Relaxed structures: Pm-3m Ca3SnO(110) on P63mc CdSe(11-20)

3 cells of Ca3SnO(110) on 2 of CdSe(11-20), with [1-10] along [0001]; the film is strained by +3.9% and +3.6% in the plane and −1.4% along its normal. The learned potential PET-MAD placed the film on the substrate, for up to three pairs of terminations. DFT then relaxed up to 6 Å on each side of the interface, with the rest of the substrate held and the rest of the film rigid, and the same atoms of each slab alone.

The interface (63 Ca, 44 Cd, 21 O, 44 Se and 21 Sn atoms), relaxed in r2SCAN+rVV10:
193
Lattice="7.0487 0 0 0 14.9942 0 0 0 60.48" pbc="T T F"
Se 0.739 2.359 7.25
Se 4.264 5.131 7.25
Se 0.739 9.856 7.25
Se 4.264 12.628 7.25
Cd 3.142 2.926 7.946
Cd 6.669 4.565 7.945
Cd 3.142 10.423 7.946
Cd 6.669 12.062 7.945
Cd 7.027 1.241 9.491
Cd 3.5 6.252 9.49
Cd 7.027 8.738 9.491
Cd 3.5 13.749 9.49
Se 4.348 1.275 9.586
Se 0.823 6.218 9.584
Se 4.348 8.772 9.586
Se 0.823 13.715 9.584
Se 0.837 2.482 11.699
Se 4.361 5.013 11.7
Se 0.837 9.98 11.699
Se 4.361 12.511 11.7
Cd 3.493 2.511 11.765
Cd 7.017 4.984 11.766
Cd 3.493 10.008 11.765
Cd 7.017 12.481 11.766
Se 4.394 1.25 13.886
Cd 7.047 1.25 13.886
Se 0.87 6.248 13.886
Cd 3.523 6.248 13.886
Se 4.394 8.747 13.886
Cd 7.047 8.747 13.886
Se 0.87 13.745 13.886
Cd 3.523 13.745 13.886
Se 0.87 2.499 16.05
Cd 3.523 2.499 16.05
Se 4.394 4.998 16.05
Cd 7.047 4.998 16.05
Se 0.87 9.996 16.05
Cd 3.523 9.996 16.05
Se 4.394 12.495 16.05
Cd 7.047 12.495 16.05
Se 4.394 1.25 18.214
Cd 7.047 1.25 18.214
Se 0.87 6.248 18.214
Cd 3.523 6.248 18.214
Se 4.394 8.747 18.214
Cd 7.047 8.747 18.214
Se 0.87 13.745 18.214
Cd 3.523 13.745 18.214
Se 0.87 2.499 20.379
Cd 3.523 2.499 20.379
Se 4.394 4.998 20.379
Cd 7.047 4.998 20.379
Se 0.87 9.996 20.379
Cd 3.523 9.996 20.379
Se 4.394 12.495 20.379
Cd 7.047 12.495 20.379
Se 4.394 1.25 22.543
Cd 7.047 1.25 22.543
Se 0.87 6.248 22.543
Cd 3.523 6.248 22.543
Se 4.394 8.747 22.543
Cd 7.047 8.747 22.543
Se 0.87 13.745 22.543
Cd 3.523 13.745 22.543
Cd 3.327 10.285 24.341
Se 0.743 10.155 24.595
Se 4.374 4.92 24.724
Se 0.915 2.443 24.813
Cd 3.609 2.386 24.821
Cd 0.004 4.963 24.763
Se 4.37 12.63 24.756
Cd 7.031 12.683 24.83
Se 4.184 8.485 26.022
Cd 6.771 8.478 26.412
Cd 3.337 13.776 26.877
Cd 3.369 6.062 27.034
Se 0.715 13.841 27.118
Se 4.471 1.168 27.181
Cd 0.143 1.468 27.175
Se 0.624 6.096 27.151
Cd 3.145 9.836 27.943
Cd 3.588 3.542 28.304
Se 0.547 9.999 28.406
Se 3.912 12.167 29.006
Se 3.985 7.528 29.33
Se 1.038 2.724 29.396
Cd 1.011 12.511 29.526
Ca 6.205 5.104 29.733
Cd 1.278 7.763 29.768
Ca 5.121 14.709 30.218
Ca 5.45 9.845 30.455
Ca 3.309 2.866 31.568
Sn 6.595 2.377 31.814
Ca 3.488 12.264 31.938
O 3.675 14.614 31.89
Sn 6.972 12.408 32.035
Ca 3.584 7.263 32.065
Sn 6.986 7.331 32.105
O 3.754 9.89 32.081
O 3.481 4.949 32.202
Ca 1.787 14.888 33.196
Ca 1.802 9.827 33.366
Ca 1.682 4.95 33.499
Ca 5.238 14.832 33.54
Ca 5.26 4.873 33.552
Ca 5.306 9.887 33.689
Sn 3.625 2.358 35.108
Ca 0.134 2.338 35.205
O 0.127 9.867 35.245
Ca 0.185 12.417 35.225
O 0.101 14.913 35.216
O 0.093 4.849 35.26
Ca 0.122 7.397 35.29
Sn 3.646 7.381 35.299
Sn 3.638 12.382 35.25
Ca 1.903 4.88 36.877
Ca 5.426 4.882 36.879
Ca 1.903 9.878 36.877
Ca 5.426 9.88 36.879
Ca 1.903 14.876 36.877
Ca 5.426 14.878 36.879
Sn 0.143 2.382 38.555
Ca 3.667 2.382 38.555
O 3.664 4.881 38.555
Sn 0.143 7.38 38.555
Ca 3.667 7.381 38.555
O 3.664 9.879 38.555
Sn 0.143 12.378 38.555
Ca 3.667 12.379 38.555
O 3.664 14.878 38.555
Ca 1.901 4.882 40.23
Ca 5.428 4.88 40.229
Ca 1.901 9.88 40.23
Ca 5.428 9.878 40.229
Ca 1.901 14.878 40.23
Ca 5.428 14.876 40.229
Ca 0.142 2.382 41.907
Sn 3.668 2.382 41.907
O 0.14 4.881 41.907
Ca 0.142 7.381 41.907
Sn 3.668 7.38 41.907
O 0.14 9.879 41.907
Ca 0.142 12.379 41.907
Sn 3.668 12.378 41.907
O 0.14 14.878 41.907
Ca 1.903 4.88 43.581
Ca 5.426 4.882 43.582
Ca 1.903 9.878 43.581
Ca 5.426 9.88 43.582
Ca 1.903 14.876 43.581
Ca 5.426 14.878 43.582
Sn 0.143 2.382 45.258
Ca 3.667 2.382 45.258
O 3.664 4.881 45.259
Sn 0.143 7.38 45.258
Ca 3.667 7.381 45.258
O 3.664 9.879 45.259
Sn 0.143 12.378 45.258
Ca 3.667 12.379 45.258
O 3.664 14.878 45.259
Ca 1.901 4.882 46.934
Ca 5.428 4.88 46.932
Ca 1.901 9.88 46.934
Ca 5.428 9.878 46.932
Ca 1.901 14.878 46.934
Ca 5.428 14.876 46.932
Ca 0.192 2.384 48.597
Sn 3.626 2.383 48.572
O 0.137 4.88 48.564
Ca 0.192 7.382 48.597
Sn 3.626 7.381 48.572
O 0.137 9.878 48.564
Ca 0.192 12.38 48.597
Sn 3.626 12.379 48.572
O 0.137 14.876 48.564
Ca 5.341 4.882 50.105
Ca 5.341 9.88 50.105
Ca 5.341 14.878 50.105
Ca 1.786 4.882 50.546
Ca 1.786 9.88 50.546
Ca 1.786 14.879 50.546
Sn 0.025 2.386 51.91
Ca 3.643 2.384 51.887
O 3.89 4.884 51.903
Sn 0.025 7.384 51.91
Ca 3.643 7.382 51.887
O 3.89 9.882 51.903
Sn 0.025 12.383 51.91
Ca 3.643 12.38 51.887
O 3.89 14.88 51.903
Ca 5.737 4.887 53.248
Ca 5.737 9.885 53.248
Ca 5.737 14.883 53.248

The strained slab of Pm-3m Ca3SnO(110) alone (63 Ca, 21 O and 21 Sn atoms), relaxed in r2SCAN+rVV10:
105
Lattice="7.0487 0 0 0 14.9942 0 0 0 35.84" pbc="T T F"
Ca 5.708 4.877 6.577
Ca 5.706 9.873 6.577
Ca 5.704 14.872 6.577
Sn 0.016 2.376 7.9
O 3.882 4.878 7.93
Sn 0.017 7.375 7.901
O 3.881 9.876 7.931
Sn 0.016 12.372 7.9
O 3.879 14.872 7.931
Ca 3.627 2.379 7.953
Ca 3.625 7.371 7.952
Ca 3.628 12.368 7.953
Ca 1.781 4.875 9.287
Ca 1.783 9.874 9.283
Ca 1.786 14.87 9.277
Ca 5.317 4.876 9.716
Ca 5.318 9.871 9.716
Ca 5.318 14.871 9.716
Ca 0.153 2.375 11.232
Sn 3.584 2.376 11.226
O 0.104 4.874 11.248
Ca 0.154 7.375 11.233
Sn 3.585 7.374 11.227
O 0.103 9.871 11.248
Ca 0.153 12.374 11.232
Sn 3.585 12.372 11.226
O 0.101 14.87 11.25
Ca 1.876 4.873 12.893
Ca 5.399 4.876 12.894
Ca 1.876 9.871 12.893
Ca 5.399 9.874 12.894
Ca 1.876 14.869 12.893
Ca 5.399 14.872 12.894
Sn 0.117 2.375 14.57
Ca 3.64 2.376 14.57
O 3.638 4.875 14.571
Sn 0.117 7.373 14.57
Ca 3.64 7.374 14.57
O 3.638 9.873 14.571
Sn 0.117 12.371 14.57
Ca 3.64 12.372 14.57
O 3.638 14.871 14.571
Ca 1.875 4.876 16.246
Ca 5.401 4.873 16.244
Ca 1.875 9.874 16.246
Ca 5.401 9.871 16.244
Ca 1.875 14.872 16.246
Ca 5.401 14.869 16.244
Ca 0.116 2.376 17.922
Sn 3.641 2.375 17.922
O 0.113 4.875 17.922
Ca 0.116 7.374 17.922
Sn 3.641 7.373 17.922
O 0.113 9.873 17.922
Ca 0.116 12.372 17.922
Sn 3.641 12.371 17.922
O 0.113 14.871 17.922
Ca 1.876 4.873 19.596
Ca 5.399 4.876 19.597
Ca 1.876 9.871 19.596
Ca 5.399 9.874 19.597
Ca 1.876 14.869 19.596
Ca 5.399 14.872 19.597
Sn 0.117 2.375 21.274
Ca 3.64 2.376 21.274
O 3.638 4.875 21.274
Sn 0.117 7.373 21.274
Ca 3.64 7.374 21.274
O 3.638 9.873 21.274
Sn 0.117 12.371 21.274
Ca 3.64 12.372 21.274
O 3.638 14.871 21.274
Ca 1.875 4.876 22.949
Ca 5.401 4.873 22.948
Ca 1.875 9.874 22.949
Ca 5.401 9.871 22.948
Ca 1.875 14.872 22.949
Ca 5.401 14.869 22.948
Ca 0.165 2.378 24.613
Sn 3.599 2.377 24.587
O 0.11 4.873 24.58
Ca 0.165 7.376 24.613
Sn 3.599 7.375 24.587
O 0.11 9.871 24.58
Ca 0.165 12.374 24.613
Sn 3.599 12.373 24.587
O 0.11 14.869 24.58
Ca 5.315 4.876 26.12
Ca 5.315 9.874 26.12
Ca 5.315 14.872 26.12
Ca 1.759 4.876 26.561
Ca 1.759 9.874 26.561
Ca 1.759 14.872 26.561
Ca 3.616 2.378 27.903
Sn 7.046 2.38 27.926
O 3.864 4.877 27.918
Ca 3.616 7.376 27.903
Sn 7.046 7.378 27.926
O 3.864 9.875 27.918
Ca 3.616 12.374 27.903
Sn 7.046 12.376 27.926
O 3.864 14.873 27.918
Ca 5.71 4.88 29.264
Ca 5.71 9.878 29.264
Ca 5.71 14.876 29.264
